Relaxed point defects in MgB7 (Imma)

Each is one defect in a periodic cell, named by the atoms that it adds and removes. Nearby atoms may have rearranged, and its site needn't be the most stable one. Unless it was free, the lattice is the bulk crystal's, which may come from another functional.

Ag in place of one Mg atom (AgB112Mg15, charge -1), relaxed in r2SCAN:
128
Lattice="-5.9572 0 -8.1004 -5.9572 0 8.1004 0 10.4365 0" pbc="T T T"
B -5.954 6.954 -7.902
B -5.956 8.699 -7.904
B -6.884 5.881 -6.785
B -5.024 5.881 -6.786
B -6.885 9.77 -6.786
B -5.027 9.77 -6.786
B -5.956 0.86 -6.686
B -5.954 4.353 -6.691
Mg -7.432 2.609 -6.065
Mg -4.478 2.609 -6.062
Mg -5.956 7.831 -5.152
B -5.955 1.444 -4.995
B -5.955 3.771 -4.991
B -7.465 0.803 -4.421
B -4.446 0.803 -4.421
B -7.463 4.416 -4.42
B -4.447 4.415 -4.42
B -8.935 1.731 -3.851
B -2.978 1.732 -3.85
B -8.934 3.487 -3.85
B -2.977 3.487 -3.849
B -7.466 6.035 -3.692
B -4.444 6.034 -3.692
B -7.468 9.617 -3.691
B -4.442 9.617 -3.692
B -5.955 6.696 -3.116
B -5.955 8.958 -3.115
Ag -5.977 2.606 -2.854
B -8.015 0.647 -2.728
B -3.896 0.647 -2.728
B -9.865 0.656 -2.731
B -2.045 0.657 -2.732
B -9.864 4.56 -2.733
B -8.014 4.57 -2.728
B -3.896 4.57 -2.728
B -2.046 4.562 -2.731
B -8.94 6.087 -2.629
B -2.971 6.087 -2.628
B -8.939 9.564 -2.631
B -2.97 9.565 -2.632
Mg -10.424 7.826 -2.024
Mg -7.445 7.826 -2.027
Mg -4.465 7.826 -2.028
B -5.955 6.084 -1.422
B -5.954 9.569 -1.426
B -6.89 0.648 -1.32
B -5.018 0.647 -1.32
B -6.89 4.568 -1.319
B -5.019 4.568 -1.32
Mg -8.777 2.611 -1.123
Mg -3.161 2.611 -1.125
B -8.933 6.698 -0.939
B -2.975 6.696 -0.937
B -8.935 8.956 -0.935
B -2.976 8.953 -0.938
B -10.442 6.034 -0.367
B -7.424 6.039 -0.356
B -4.486 6.039 -0.356
B -1.465 6.034 -0.367
B -10.443 9.62 -0.366
B -7.424 9.614 -0.356
B -4.483 9.614 -0.356
B -1.47 9.621 -0.367
B -5.954 1.728 -0.194
B -5.955 3.486 -0.192
B -5.955 6.957 0.21
B -5.954 8.696 0.209
B -10.442 0.816 0.352
B -7.424 0.807 0.365
B -4.484 0.806 0.366
B -1.47 0.816 0.352
B -10.442 4.399 0.352
B -7.424 4.405 0.366
B -4.487 4.406 0.367
B -1.466 4.399 0.352
B -8.937 1.481 0.928
B -2.973 1.484 0.93
B -8.938 3.734 0.934
B -2.972 3.736 0.931
Mg -8.941 7.822 1.099
Mg -2.972 7.821 1.099
B -6.881 5.888 1.326
B -5.03 5.888 1.326
B -6.879 9.763 1.325
B -5.029 9.763 1.325
B -5.954 0.856 1.431
B -5.956 4.357 1.427
Mg -7.447 2.608 2.03
Mg -4.462 2.608 2.032
B -8.932 0.857 2.621
B -2.979 0.856 2.622
B -8.932 4.362 2.619
B -2.978 4.36 2.618
B -9.856 5.887 2.723
B -8.002 5.889 2.728
B -3.909 5.887 2.727
B -2.055 5.887 2.722
B -9.855 9.766 2.721
B -8.001 9.766 2.726
B -3.91 9.764 2.727
B -2.055 9.765 2.722
Mg -5.957 7.83 2.951
B -5.955 1.474 3.114
B -5.956 3.743 3.118
B -7.466 0.813 3.687
B -4.446 0.811 3.688
B -7.464 4.407 3.689
B -4.447 4.405 3.688
B -8.93 6.957 3.844
B -2.982 6.956 3.843
B -8.928 8.696 3.843
B -2.981 8.695 3.844
B -7.461 6.04 4.407
B -4.45 6.038 4.406
B -7.461 9.614 4.407
B -4.449 9.612 4.408
B -5.955 6.7 4.981
B -5.956 8.953 4.984
Mg -5.966 2.605 5.164
Mg -7.443 7.826 6.076
B -5.954 6.083 6.671
B -5.956 9.573 6.668
B -6.884 0.661 6.771
B -5.028 0.661 6.771
B -6.883 4.557 6.769
B -5.025 4.557 6.77
B -5.956 1.734 7.885
B -5.954 3.481 7.884

Ag in place of one Mg atom (AgB112Mg15, charge +1), relaxed in r2SCAN:
128
Lattice="-5.9572 0 -8.1004 -5.9572 0 8.1004 0 10.4365 0" pbc="T T T"
B -5.956 6.961 -7.892
B -5.955 8.703 -7.895
B -6.891 5.891 -6.774
B -5.021 5.891 -6.773
B -6.889 9.767 -6.774
B -5.02 9.767 -6.774
B -5.955 0.836 -6.685
B -5.956 4.391 -6.694
Mg -5.958 7.833 -5.146
B -5.955 1.587 -4.901
B -5.956 3.637 -4.911
B -7.488 0.818 -4.441
B -4.423 0.818 -4.439
B -7.489 4.398 -4.444
B -4.422 4.397 -4.444
B -8.948 3.479 -3.852
B -2.964 3.478 -3.853
B -8.947 1.734 -3.849
B -2.964 1.733 -3.847
B -7.461 6.023 -3.701
B -4.449 6.022 -3.701
B -7.461 9.625 -3.699
B -4.45 9.624 -3.698
B -5.955 6.681 -3.122
B -5.956 8.971 -3.116
Ag -5.961 2.59 -2.805
B -9.87 0.662 -2.73
B -8.008 0.656 -2.734
B -3.903 0.655 -2.733
B -2.04 0.661 -2.729
B -9.87 4.553 -2.735
B -8.01 4.555 -2.738
B -3.901 4.553 -2.739
B -2.041 4.552 -2.735
B -8.937 6.077 -2.638
B -2.973 6.076 -2.639
B -8.937 9.572 -2.645
B -2.974 9.571 -2.645
Mg -10.422 7.827 -2.027
Mg -7.444 7.825 -2.033
Mg -4.466 7.825 -2.033
B -5.954 6.08 -1.428
B -5.956 9.572 -1.425
B -6.894 0.653 -1.318
B -5.018 0.652 -1.318
B -6.891 4.564 -1.324
B -5.018 4.564 -1.325
Mg -8.75 2.612 -1.167
Mg -3.172 2.612 -1.165
B -8.932 6.676 -0.946
B -2.977 6.677 -0.948
B -8.932 8.977 -0.943
B -2.979 8.978 -0.942
B -10.445 6.038 -0.36
B -7.421 6.041 -0.362
B -4.488 6.04 -0.362
B -1.466 6.038 -0.36
B -10.441 9.627 -0.357
B -7.426 9.616 -0.355
B -4.486 9.616 -0.356
B -1.469 9.627 -0.357
B -5.956 1.731 -0.187
B -5.955 3.485 -0.197
B -5.954 6.958 0.202
B -5.956 8.698 0.202
B -10.438 0.824 0.375
B -7.423 0.809 0.369
B -4.489 0.809 0.369
B -1.471 0.824 0.375
B -10.438 4.398 0.372
B -7.421 4.407 0.364
B -4.489 4.407 0.364
B -1.474 4.398 0.372
B -8.928 1.5 0.917
B -2.983 1.498 0.915
B -8.927 3.718 0.91
B -2.983 3.717 0.912
Mg -8.894 7.819 1.088
Mg -3.02 7.82 1.088
B -6.88 5.891 1.321
B -5.029 5.891 1.321
B -6.882 9.764 1.325
B -5.03 9.763 1.325
B -5.956 0.855 1.43
B -5.955 4.365 1.426
Mg -10.4 2.61 2.018
Mg -7.433 2.608 2.023
Mg -4.476 2.608 2.024
Mg -1.511 2.61 2.018
B -8.924 0.853 2.624
B -2.986 0.853 2.623
B -8.925 4.358 2.616
B -2.986 4.36 2.616
B -9.854 5.881 2.72
B -7.998 5.884 2.723
B -3.912 5.886 2.723
B -2.056 5.883 2.72
B -9.857 9.769 2.721
B -8 9.762 2.725
B -3.911 9.764 2.724
B -2.054 9.77 2.72
Mg -5.956 7.829 2.966
B -5.956 1.477 3.123
B -5.954 3.735 3.119
B -7.459 0.811 3.683
B -4.452 0.813 3.682
B -7.46 4.399 3.679
B -4.451 4.4 3.68
B -8.931 6.951 3.842
B -2.98 6.953 3.842
B -8.933 8.693 3.84
B -2.978 8.694 3.839
B -7.462 6.03 4.404
B -4.449 6.032 4.404
B -7.467 9.612 4.408
B -4.444 9.614 4.407
B -5.956 6.671 4.995
B -5.955 8.981 4.999
Mg -5.969 2.606 5.168
Mg -7.445 7.827 6.073
B -5.955 6.078 6.697
B -5.955 9.58 6.689
B -6.887 0.673 6.786
B -5.021 0.673 6.786
B -6.888 4.55 6.779
B -5.023 4.55 6.779
B -5.955 1.746 7.903
B -5.956 3.477 7.891

Ag in place of one Mg atom (AgB112Mg15, atomic moments summing to 0.6 μB), loosely relaxed in r2SCAN:
128
Lattice="-5.9572 0 -8.1004 -5.9572 0 8.1004 0 10.4365 0" pbc="T T T"
B -5.954 6.95 -7.9
B -5.952 8.7 -7.9
B -6.891 5.873 -6.791
B -5.017 5.873 -6.791
B -6.888 9.775 -6.792
B -5.017 9.774 -6.793
B -5.952 0.867 -6.735
B -5.954 4.345 -6.733
Mg -7.434 2.605 -6.042
Mg -4.473 2.605 -6.04
Mg -5.956 7.826 -5.16
B -5.953 1.24 -5.018
B -5.954 3.971 -5.019
B -7.492 0.783 -4.413
B -4.415 0.783 -4.411
B -7.494 4.427 -4.411
B -4.414 4.426 -4.412
B -8.934 1.729 -3.855
B -2.973 1.729 -3.853
B -8.935 3.484 -3.852
B -2.973 3.483 -3.853
B -7.467 6.04 -3.689
B -4.439 6.039 -3.689
B -7.469 9.607 -3.688
B -4.438 9.606 -3.687
B -5.953 6.698 -3.119
B -5.954 8.95 -3.117
Ag -5.963 2.608 -3.002
B -8.015 0.642 -2.722
B -3.892 0.641 -2.72
B -9.862 0.655 -2.735
B -2.044 0.653 -2.734
B -9.863 4.558 -2.734
B -8.017 4.57 -2.721
B -3.89 4.569 -2.722
B -2.044 4.557 -2.734
B -8.942 6.088 -2.629
B -2.965 6.086 -2.629
B -8.941 9.559 -2.631
B -2.966 9.559 -2.63
Mg -10.425 7.824 -2.023
Mg -7.44 7.824 -2.017
Mg -4.466 7.824 -2.017
B -5.953 6.079 -1.425
B -5.954 9.569 -1.427
B -6.887 0.648 -1.322
B -5.022 0.648 -1.322
B -6.887 4.563 -1.322
B -5.019 4.563 -1.322
Mg -8.744 2.609 -1.119
Mg -3.194 2.609 -1.116
B -8.934 6.693 -0.939
B -2.973 6.695 -0.941
B -8.933 8.954 -0.939
B -2.973 8.955 -0.937
B -10.441 6.029 -0.373
B -7.423 6.034 -0.359
B -4.483 6.035 -0.359
B -1.467 6.029 -0.373
B -10.438 9.62 -0.373
B -7.425 9.615 -0.358
B -4.483 9.615 -0.358
B -1.467 9.62 -0.373
B -5.955 1.728 -0.201
B -5.952 3.482 -0.199
B -5.953 6.954 0.205
B -5.954 8.695 0.207
B -10.431 0.82 0.341
B -1.474 0.82 0.341
B -10.435 4.391 0.343
B -1.474 4.391 0.343
B -7.425 0.807 0.363
B -4.484 0.807 0.364
B -7.422 4.403 0.365
B -4.484 4.404 0.366
B -8.938 1.491 0.931
B -2.969 1.489 0.928
B -8.938 3.724 0.931
B -2.969 3.722 0.933
Mg -8.898 7.821 1.091
Mg -3.013 7.822 1.091
B -6.877 5.886 1.323
B -5.028 5.886 1.323
B -6.878 9.763 1.323
B -5.03 9.763 1.323
B -5.955 0.857 1.427
B -5.952 4.353 1.423
Mg -7.438 2.605 2.025
Mg -4.468 2.605 2.027
B -8.924 0.853 2.615
B -2.983 0.854 2.613
B -8.923 4.358 2.611
B -2.984 4.359 2.611
B -9.847 5.885 2.716
B -7.995 5.885 2.724
B -3.911 5.886 2.724
B -2.059 5.886 2.716
B -9.849 9.761 2.716
B -7.997 9.76 2.724
B -3.911 9.762 2.723
B -2.058 9.762 2.714
Mg -5.955 7.826 2.946
B -5.954 1.466 3.115
B -5.953 3.742 3.118
B -7.463 0.807 3.683
B -4.444 0.809 3.682
B -7.46 4.402 3.684
B -4.447 4.404 3.684
B -8.926 6.954 3.838
B -2.98 6.955 3.838
B -8.927 8.691 3.839
B -2.981 8.692 3.837
B -7.458 6.036 4.405
B -4.449 6.038 4.405
B -7.46 9.607 4.405
B -4.447 9.609 4.405
B -5.953 6.699 4.98
B -5.953 8.95 4.979
Mg -5.97 2.6 5.161
Mg -7.438 7.824 6.078
B -5.953 6.078 6.67
B -5.952 9.572 6.665
B -6.883 0.659 6.764
B -5.022 0.659 6.764
B -6.885 4.553 6.765
B -5.022 4.553 6.765
B -5.952 1.735 7.872
B -5.954 3.476 7.873

Cu in place of one Mg atom (B224CuMg31, charge -1), relaxed in r2SCAN:
256
Lattice="0 -10.4365 8.1004 0 10.4365 8.1004 -11.9145 0 8.1004" pbc="T T T"
B -0.929 -0.67 1.312
B -2.047 -0.66 2.722
B -4.448 0.818 3.687
B -1.496 0.832 3.68
B -2.976 -1.729 3.85
B -2.977 1.737 4.247
B -4.448 -0.81 4.411
B -1.501 -0.807 4.408
B -0.002 -3.736 4.979
B -0.001 -1.479 4.991
Mg -0.055 2.609 5.087
B -3.905 0.668 5.371
B -2.047 0.669 5.368
B -2.047 4.549 5.368
B -2.981 -4.352 5.473
B -2.976 -0.858 5.475
Mg -4.47 -2.603 6.075
Mg -1.492 -2.607 6.074
B -0.005 -4.348 6.667
B -5.964 -0.857 6.677
B -0.003 -0.863 6.676
B -0.001 6.081 6.676
B -0.928 -5.88 6.776
B -6.892 0.671 6.782
B -5.034 0.667 6.779
B -0.927 0.666 6.779
B -0.926 4.551 6.779
Mg -2.997 2.61 7.008
B -2.979 -3.739 7.159
B -2.983 -1.473 7.163
B -4.485 -4.401 7.739
B -1.472 -4.396 7.731
B -7.438 -0.803 7.744
B -4.491 -0.812 7.74
B -1.474 -0.813 7.739
B -4.491 6.029 7.74
B -1.474 6.031 7.739
B -0.003 -8.701 7.893
B -0.002 -6.953 7.893
B -5.963 1.737 7.903
B -0.001 1.735 7.902
B -5.963 3.482 7.904
B 0 3.484 7.903
B -5.957 -3.48 8.303
B -0.002 -3.48 8.294
B -5.963 -1.73 8.302
B -0.003 -1.734 8.3
B -0.003 6.952 8.299
B -0.002 8.698 8.294
B -4.483 -6.033 8.462
B -1.466 -6.024 8.46
B -10.446 0.816 8.46
B -7.447 0.837 8.47
B -4.493 0.817 8.463
B -1.474 0.816 8.463
B -7.446 4.383 8.47
B -4.492 4.402 8.464
B -1.474 4.403 8.463
B -2.973 -8.959 9.036
B -2.974 -6.696 9.036
B -2.983 1.478 9.038
B -2.983 3.74 9.038
B -8.985 1.492 9.056
B -8.986 3.726 9.056
Mg -8.952 -2.58 9.196
Mg -2.963 -2.623 9.19
Mg -2.963 7.839 9.19
B -6.882 -4.552 9.425
B -5.027 -4.553 9.424
B -0.93 -4.548 9.412
B -10.986 -0.66 9.418
B -6.889 -0.66 9.427
B -5.036 -0.661 9.423
B -0.93 -0.665 9.424
B -6.889 5.879 9.427
B -5.036 5.88 9.424
B -0.93 5.884 9.423
B -5.956 -6.08 9.528
B -11.896 0.866 9.525
B -5.965 0.868 9.529
B -0.003 0.862 9.528
B -5.966 4.351 9.529
B -0.003 4.357 9.528
Mg -4.46 -7.827 10.128
Mg -1.434 -7.827 10.079
Mg -7.467 2.609 10.128
Mg -4.476 2.609 10.124
Mg -1.492 2.609 10.127
Cu -10.238 2.609 10.44
B -2.97 -9.566 10.721
B -2.971 -6.089 10.722
B -8.947 0.854 10.723
B -2.982 0.862 10.724
B -8.948 4.363 10.723
B -2.983 4.356 10.724
B -9.862 -4.554 10.826
B -8.009 -4.555 10.827
B -3.902 -4.559 10.828
B -2.047 -4.559 10.822
B -9.861 -0.674 10.836
B -8.004 -0.673 10.837
B -3.911 -0.666 10.827
B -2.056 -0.666 10.826
B -8.004 5.891 10.836
B -3.911 5.883 10.827
B -2.056 5.884 10.826
B -3.901 9.777 10.828
Mg -11.901 -2.577 11.053
Mg -5.977 -2.598 11.061
Mg -5.977 7.819 11.061
B -5.956 -8.956 11.215
B -5.957 -6.699 11.214
B -11.879 1.464 11.181
B -5.963 1.478 11.216
B -0.002 1.478 11.217
B -5.964 3.741 11.216
B -0.002 3.74 11.217
B -11.88 3.755 11.18
B -1.496 -6.051 11.78
B -10.408 -6.032 11.786
B -7.466 -6.035 11.788
B -4.447 -6.037 11.788
B -10.411 0.795 11.795
B -7.471 0.81 11.792
B -4.455 0.815 11.789
B -1.51 0.812 11.789
B -10.411 4.423 11.795
B -7.471 4.408 11.792
B -4.454 4.403 11.789
B -1.51 4.405 11.788
B -2.976 -3.488 11.949
B -2.98 -1.738 11.949
B -2.98 6.957 11.948
B -8.935 -3.486 11.95
B -8.931 -1.742 11.959
B -8.932 6.961 11.958
B -8.939 -6.954 12.348
B -2.977 -6.956 12.348
B -8.927 1.731 12.377
B -2.981 1.733 12.351
B -8.928 3.487 12.377
B -2.981 3.484 12.351
B -10.408 -4.402 12.509
B -7.466 -4.406 12.511
B -4.448 -4.408 12.512
B -1.502 -4.411 12.508
B -10.402 -0.827 12.525
B -7.464 -0.822 12.519
B -4.451 -0.817 12.512
B -1.509 -0.819 12.509
B -10.402 6.046 12.525
B -7.464 6.04 12.519
B -4.451 6.036 12.512
B -1.509 6.037 12.509
B -5.956 -3.748 13.087
B 0 -3.739 13.091
B -5.956 -1.479 13.092
B -0.004 -1.482 13.079
B -5.956 6.698 13.092
B -5.957 8.965 13.086
Mg -5.995 2.608 13.241
Mg -5.989 -7.829 13.252
Mg -0.012 2.608 13.261
B -8.011 -9.769 13.474
B -9.865 -5.882 13.47
B -8.011 -5.885 13.473
B -3.904 -5.886 13.472
B -9.864 0.656 13.478
B -8.006 0.657 13.483
B -3.907 0.662 13.473
B -2.053 0.66 13.472
B -9.865 4.563 13.478
B -8.006 4.561 13.483
B -3.908 4.557 13.473
B -2.053 4.559 13.472
B -8.936 -4.357 13.575
B -2.975 -4.36 13.575
B -8.933 -0.872 13.585
B -2.982 -0.867 13.574
B -8.932 6.091 13.584
B -8.938 9.576 13.575
Mg -10.426 -2.612 14.179
Mg -7.446 -2.614 14.179
Mg -4.47 -2.615 14.175
Mg -1.492 -2.612 14.175
Mg -10.426 7.83 14.179
Mg -7.446 7.832 14.179
B -5.962 -4.362 14.777
B -5.956 -0.867 14.779
B -0.007 -0.87 14.768
B -5.955 6.085 14.779
B -10.99 -5.875 14.877
B -6.892 -5.889 14.882
B -5.033 -5.885 14.88
B -10.988 0.662 14.879
B -6.882 0.658 14.882
B -5.029 0.661 14.879
B -0.929 0.662 14.876
B -10.987 4.556 14.879
B -6.883 4.561 14.881
B -5.029 4.557 14.879
Mg -8.965 2.611 15.082
Mg -2.945 2.61 15.114
Mg -9.03 -7.827 15.15
B -8.938 -3.744 15.26
B -2.982 -3.746 15.264
B -8.936 -1.481 15.274
B -2.98 -1.479 15.259
B -8.935 6.7 15.274
B -8.939 8.963 15.26
B -10.451 -4.402 15.83
B -7.438 -4.415 15.844
B -10.446 -0.817 15.842
B -7.428 -0.819 15.844
B -4.485 -0.818 15.84
B -1.472 -0.823 15.832
B -10.446 6.035 15.842
B -7.428 6.038 15.843
B -10.451 9.62 15.83
B -5.956 1.734 16.001
B -5.956 3.485 16.001
B -5.963 -3.489 16.402
B -5.957 -1.739 16.404
B -10.446 -6.034 16.56
B -10.446 0.813 16.563
B -7.428 0.813 16.564
B -4.483 0.815 16.563
B -1.466 0.806 16.561
B -10.445 4.406 16.564
B -7.428 4.406 16.563
B -8.936 1.478 17.132
B -8.937 3.74 17.131
Mg -8.953 -2.641 17.296
B -10.987 -4.558 17.519
B -10.991 -0.666 17.525
B -6.882 -0.665 17.526
B -5.027 -0.665 17.524
B -10.991 5.885 17.525
B -11.898 -6.084 17.625
B -5.955 0.863 17.628
Mg -10.426 2.609 18.225
Mg -7.446 2.609 18.222
B -8.936 0.863 18.821
B -8.937 4.355 18.822
B -9.861 -4.545 18.936
B -9.863 -0.665 18.926
B -8.009 -0.663 18.927
Mg -11.901 -2.64 19.153
B -10.408 0.814 19.886
B -7.466 0.816 19.889
B -8.935 -1.732 20.051
B -8.939 1.735 20.448
B -10.409 -0.815 20.609
B -7.466 -0.812 20.612
B -9.866 0.664 21.57
B -10.991 0.657 22.977

Cu in place of one Mg atom (B224CuMg31, charge +1), relaxed in r2SCAN:
256
Lattice="0 -10.4365 8.1004 0 10.4365 8.1004 -11.9145 0 8.1004" pbc="T T T"
B -0.917 -0.654 1.319
B -2.036 -0.655 2.73
Mg -0.026 -2.601 2.948
B -4.444 0.825 3.691
B -1.482 0.832 3.687
B -2.971 -1.726 3.855
B -2.97 1.741 4.251
B -4.443 -0.802 4.417
B -1.499 -0.802 4.414
B 0 -3.732 4.983
Mg -0.175 2.609 5.142
B -3.906 0.675 5.376
B -2.045 0.674 5.373
B -2.044 4.545 5.374
B -2.979 -4.349 5.479
B -2.977 -0.851 5.481
Mg -4.469 -2.599 6.078
Mg -1.491 -2.601 6.075
B -0.005 -4.349 6.672
B 0.001 -0.861 6.676
B -5.97 -0.845 6.693
B -0.934 -5.878 6.775
B -6.914 0.683 6.803
B -5.038 0.676 6.789
B -0.924 0.666 6.783
B -0.924 4.552 6.784
Mg -3.056 2.61 7.014
B -2.979 -3.734 7.166
B -2.983 -1.469 7.169
B -4.485 -4.397 7.744
B -1.47 -4.396 7.737
B -10.447 -0.805 7.732
B -4.497 -0.808 7.748
B -1.471 -0.815 7.741
B -4.495 6.025 7.748
B -1.472 6.033 7.741
B -7.447 -0.799 7.76
B -0.015 -8.697 7.883
B -0.015 -6.957 7.882
B -5.964 1.741 7.923
B 0 1.735 7.906
B -5.964 3.477 7.924
B 0 3.483 7.907
B -5.96 -3.477 8.307
B -5.965 -1.728 8.311
B -10.456 0.841 8.442
B -4.488 -6.029 8.468
B -1.473 -6.023 8.458
B -7.432 0.826 8.519
B -4.489 0.819 8.473
B -1.47 0.812 8.466
B -7.432 4.394 8.519
B -4.489 4.399 8.474
B -1.47 4.406 8.466
B -2.98 -8.972 9.036
B -2.981 -6.683 9.037
B -2.977 1.474 9.04
B -9.022 1.656 8.965
B -9.022 3.564 8.965
B -2.978 3.744 9.042
Mg -8.96 -2.628 9.193
Mg -2.964 -2.618 9.197
Mg -2.964 7.838 9.194
B -6.884 -4.553 9.428
B -5.028 -4.552 9.428
B -0.918 -4.562 9.419
B -6.889 -0.661 9.439
B -5.032 -0.665 9.434
B -0.925 -0.669 9.425
B -10.975 -0.635 9.415
B -6.888 5.88 9.438
B -5.031 5.883 9.433
B -0.925 5.887 9.425
B -5.957 -6.08 9.533
B -11.895 0.888 9.514
B -5.956 0.862 9.542
B 0 0.859 9.528
B -5.957 4.357 9.544
B 0 4.359 9.53
Mg -1.461 -7.827 10.048
Mg -4.46 -7.827 10.13
Mg -7.407 2.61 10.109
Mg -4.452 2.61 10.144
Mg -1.483 2.61 10.118
Cu -10.127 2.611 10.527
B -2.964 -9.564 10.725
B -2.964 -6.089 10.725
B -2.977 0.859 10.726
B -2.977 4.361 10.728
B -8.005 -4.552 10.832
B -3.896 -4.561 10.832
B -2.036 -4.562 10.829
B -9.86 -4.549 10.828
B -9.859 -0.654 10.819
B -7.998 -0.664 10.829
B -3.907 -0.669 10.833
B -2.053 -0.67 10.829
B -8.926 0.849 10.786
B -8.926 4.371 10.786
B -7.997 5.883 10.828
B -3.906 5.888 10.832
B -2.052 5.889 10.829
B -3.896 9.781 10.832
Mg -0.025 -2.616 11.05
Mg -5.941 -2.636 11.061
Mg -5.938 7.859 11.064
B -5.954 -8.954 11.218
B -5.956 -6.699 11.219
B -11.875 1.546 11.165
B -5.945 1.49 11.237
B 0.001 1.471 11.213
B -11.877 3.675 11.166
B -5.946 3.73 11.238
B 0.001 3.748 11.215
B -10.409 -6.027 11.784
B -7.465 -6.034 11.794
B -4.443 -6.042 11.792
B -1.481 -6.05 11.787
B -10.391 0.823 11.793
B -7.451 0.822 11.797
B -4.446 0.81 11.796
B -1.509 0.808 11.788
B -10.388 4.397 11.792
B -7.45 4.396 11.797
B -4.445 4.409 11.796
B -1.508 4.411 11.789
B -8.934 -1.732 11.946
B -8.934 6.952 11.946
B -8.934 -3.479 11.95
B -2.971 -3.492 11.956
B -2.977 -1.742 11.954
B -2.977 6.962 11.952
B -8.943 -6.951 12.351
B -2.97 -6.958 12.352
B -8.909 1.737 12.403
B -2.978 1.733 12.354
B -8.909 3.482 12.406
B -2.977 3.486 12.355
B -10.409 -4.396 12.51
B -7.467 -4.405 12.516
B -4.444 -4.417 12.519
B -1.5 -4.415 12.514
B -10.407 -0.816 12.514
B -7.465 -0.82 12.516
B -4.448 -0.821 12.517
B -1.508 -0.821 12.513
B -10.408 6.035 12.514
B -7.467 6.039 12.516
B -4.449 6.041 12.517
B -1.509 6.04 12.513
B -5.958 -3.759 13.096
B -11.91 -1.472 13.086
B -5.957 -1.481 13.091
B -0.001 -1.483 13.083
B -5.956 6.699 13.091
B -5.96 8.981 13.097
Mg -6.066 -7.826 13.248
Mg -0.187 2.609 13.231
Mg -5.934 2.609 13.289
B -8.016 -9.771 13.48
B -9.872 -5.871 13.461
B -8.015 -5.882 13.48
B -3.906 -5.893 13.477
B -9.868 0.668 13.485
B -7.995 0.657 13.491
B -3.905 0.66 13.478
B -2.054 0.658 13.474
B -9.868 4.55 13.486
B -7.996 4.561 13.491
B -3.904 4.559 13.479
B -2.054 4.562 13.475
B -8.935 -4.353 13.578
B -2.976 -4.367 13.581
B -8.936 -0.863 13.566
B -2.98 -0.869 13.581
B -8.935 6.081 13.567
B -8.936 9.573 13.578
Mg -10.429 -2.611 14.187
Mg -7.444 -2.616 14.188
Mg -4.469 -2.618 14.18
Mg -1.491 -2.616 14.176
Mg -10.429 7.83 14.186
Mg -7.443 7.835 14.189
B -5.968 -4.372 14.792
B -5.957 -0.868 14.781
B -0.005 -0.868 14.773
B -11.913 6.079 14.776
B -5.955 6.086 14.78
Mg -9.231 -7.828 14.919
B -10.997 -5.876 14.866
B -6.913 -5.901 14.903
B -5.038 -5.895 14.891
B -10.986 0.664 14.883
B -6.88 0.658 14.885
B -5.028 0.659 14.884
B -0.934 0.661 14.875
B -10.987 4.554 14.883
B -6.88 4.56 14.886
B -5.028 4.56 14.885
Mg -8.99 2.609 15.116
Mg -3.003 2.609 15.125
B -8.941 -3.751 15.27
B -2.982 -3.751 15.268
B -8.936 -1.47 15.264
B -2.981 -1.481 15.266
B -8.936 6.689 15.263
B -8.942 8.97 15.269
B -10.448 -4.413 15.833
B -10.444 -0.815 15.841
B -7.426 -0.816 15.844
B -4.485 -0.822 15.845
B -1.47 -0.82 15.838
B -10.445 6.032 15.841
B -7.426 6.034 15.843
B -7.446 -4.417 15.859
B -5.956 1.734 16.004
B -5.956 3.484 16.005
B -11.908 -3.488 16.402
B -5.964 -3.489 16.411
B -11.911 -1.739 16.402
B -5.959 -1.741 16.408
B -11.911 6.958 16.402
B -11.909 8.708 16.403
B -10.457 -6.059 16.544
B -10.444 0.814 16.566
B -7.427 0.814 16.566
B -4.488 0.811 16.568
B -1.472 0.807 16.558
B -10.444 4.404 16.566
B -7.427 4.405 16.567
B -8.934 1.475 17.139
B -8.935 3.744 17.141
Mg -8.958 -2.591 17.295
B -10.976 -4.583 17.516
B -10.984 -0.668 17.525
B -6.884 -0.665 17.529
B -5.027 -0.665 17.529
B -10.985 5.887 17.524
B -11.896 -6.106 17.616
B -5.956 0.862 17.632
Mg -10.425 2.61 18.229
Mg -7.443 2.609 18.22
B -8.934 0.863 18.824
B -8.934 4.357 18.825
B -9.858 -4.563 18.92
B -9.86 -0.667 18.928
B -8.005 -0.664 18.933
B -10.409 0.811 19.883
B -7.465 0.817 19.895
B -8.934 -1.738 20.052
B -8.943 1.735 20.45
B -10.408 -0.82 20.61
B -7.467 -0.811 20.617
B -11.91 -3.747 21.186
B -9.872 0.656 21.561
B -10.998 0.659 22.964
